Relaxed structures from a DFT study of a free-standing (100) film of 6 cation layers cut from monoclinic (P21/c) HfO2; with 1 × (O added as a peroxide) on each face per 27 Å² cell

They can include metastable forms, forms that only their symmetry keeps from distorting, and reference structures, such as a clean host or a free molecule. Many lattices were held, and may come from another functional. Learned potentials proposed many of the starting structures, and made any amorphous part.

A film (12 Hf and 26 O atoms), relaxed in r2SCAN+rVV10:
38
Lattice="5.1829 0 0 0 5.2489 0 0 0 29.4" pbc="T T F"
O 1.984 1.333 6.978
O 0.597 1.176 7.494
O 1.497 3.868 7.583
Hf 2.261 0.172 8.551
Hf 0.256 2.879 8.65
O 3.863 4.13 9.317
O 3.831 1.488 9.405
O 1.325 1.61 9.957
O 1.183 4.218 10.078
Hf 4.913 0.295 10.805
Hf 2.796 2.894 10.796
O 4.355 2.081 11.818
O 3.381 4.682 11.799
O 0.787 0.236 12.577
O 1.772 2.838 12.572
Hf 0.203 2.015 13.589
Hf 2.347 4.637 13.577
O 3.816 0.686 14.42
O 3.911 3.309 14.435
O 1.322 0.795 14.981
O 1.228 3.421 14.966
Hf 2.792 2.093 15.824
Hf 4.935 4.715 15.811
O 4.352 1.245 16.824
O 3.367 3.891 16.828
O 1.759 2.047 17.601
O 0.784 4.649 17.582
Hf 0.226 1.186 18.595
Hf 2.343 3.836 18.605
O 3.956 2.511 19.323
O 3.814 5.119 19.443
O 1.308 5.241 19.996
O 1.277 2.6 20.083
Hf 2.878 1.308 20.849
Hf 4.883 3.85 20.75
O 3.643 2.861 21.818
O 4.541 0.304 21.906
O 3.155 0.147 22.422

A film (12 Hf and 26 O atoms), relaxed in r2SCAN+rVV10:
38
Lattice="5.1829 0 0 0 5.2489 0 0 0 29.2" pbc="T T F"
O 2.003 1.304 7.005
O 0.618 1.149 7.524
O 1.521 3.839 7.614
Hf 2.282 0.146 8.58
Hf 0.277 2.853 8.679
O 3.884 4.104 9.347
O 3.851 1.463 9.433
O 1.346 1.584 9.986
O 1.204 4.191 10.107
Hf 4.933 0.267 10.834
Hf 2.817 2.867 10.825
O 4.375 2.053 11.848
O 3.399 4.656 11.827
O 0.807 0.206 12.602
O 1.795 2.808 12.604
Hf 0.225 1.984 13.618
Hf 2.366 4.607 13.605
O 3.841 0.651 14.455
O 3.936 3.285 14.458
O 1.343 0.76 15.002
O 1.25 3.392 15
Hf 2.816 2.061 15.839
Hf 4.956 4.683 15.853
O 4.381 1.227 16.853
O 3.405 3.834 16.872
O 1.774 1.996 17.588
O 0.813 4.629 17.634
Hf 0.237 1.166 18.621
Hf 2.335 3.76 18.641
O 3.824 5.084 19.382
O 3.888 2.417 19.461
O 1.174 2.55 19.968
O 1.336 5.186 20.123
Hf 4.853 3.913 20.786
Hf 2.931 1.236 20.886
O 2.827 3.148 21.698
O 4.2 0.133 21.886
O 4.117 2.607 22.195

A film (12 Hf and 26 O atoms), relaxed in r2SCAN+rVV10:
38
Lattice="5.1829 0 0 0 5.2489 0 0 0 29.4" pbc="T T F"
O 4.483 3.67 6.984
O 3.404 4.575 7.016
O 1.361 1.536 7.461
Hf 2.52 0.326 8.452
Hf 0.227 2.785 8.48
O 3.964 1.525 9.297
O 1.388 4.2 9.545
O 4.041 4.131 9.558
O 1.403 1.567 10.072
Hf 5.037 0.274 10.779
Hf 2.842 2.934 10.793
O 4.344 2.002 11.789
O 3.416 4.694 11.844
O 1.738 2.882 12.527
O 0.82 0.196 12.558
Hf 0.221 1.992 13.561
Hf 2.388 4.621 13.581
O 3.853 0.667 14.429
O 3.935 3.28 14.417
O 1.35 0.78 14.954
O 1.252 3.388 14.964
Hf 2.822 2.069 15.818
Hf 4.971 4.691 15.804
O 4.385 1.22 16.823
O 3.401 3.866 16.817
O 1.792 2.023 17.596
O 0.822 4.628 17.572
Hf 0.259 1.162 18.589
Hf 2.377 3.812 18.597
O 3.989 2.487 19.317
O 3.848 5.094 19.436
O 1.343 5.215 19.989
O 1.31 2.575 20.076
Hf 4.917 3.826 20.744
Hf 2.911 1.284 20.842
O 3.673 2.839 21.811
O 4.577 0.282 21.897
O 3.191 0.125 22.416
